Relaxed point defects in Pt4Cu5 (I4/mmm)

Each is one defect in a periodic cell, named by the atoms that it adds and removes. Nearby atoms may have rearranged, and its site needn't be the most stable one. Unless it was free, the lattice is the bulk crystal's, which may come from another functional.

One interstitial H atom (Cu20HPt16), relaxed in r2SCAN with the lattice free:
37
Lattice="0 0 7.6446 -0.0029 -7.9253 15.2892 7.9253 0.0029 15.2892" pbc="T T T"
Cu 0.009 -0.003 3.82
Cu 1.301 -1.296 5.725
Pt 0.011 -2.575 7.642
Cu 1.301 -1.296 9.559
Pt 0 -5.358 11.464
Cu 2.682 -2.664 11.464
Pt 0.004 -2.554 11.464
Pt 2.579 -0.009 11.464
Pt 5.383 -0.004 11.464
Pt 1.423 -3.95 13.368
Pt 3.97 -1.401 13.378
Pt 0.024 -5.38 15.286
Cu 2.674 -2.651 15.286
Pt 1.423 -3.95 17.204
Cu 3.98 -3.954 17.206
Pt 3.97 -1.401 17.194
Cu 6.632 -1.301 17.198
Cu 1.311 -6.623 17.27
Cu 2.685 -5.249 19.109
Cu 5.266 -2.667 19.109
Cu 1.311 -6.623 20.947
Pt 3.984 -6.51 21.013
Cu 3.98 -3.954 21.011
Pt 6.532 -3.964 21.023
Cu 6.632 -1.301 21.019
Pt 2.554 -7.91 22.931
H 1.273 -6.661 22.931
Cu 5.282 -5.259 22.931
Cu 2.747 -5.186 22.931
Cu 5.265 -2.669 22.931
Cu 7.879 -0.054 22.931
Pt 3.984 -6.51 24.849
Pt 6.532 -3.964 24.839
Cu 5.27 -5.252 26.753
Cu 6.637 -6.632 28.658
Pt 5.359 -7.922 30.576
Cu 6.637 -6.632 32.493
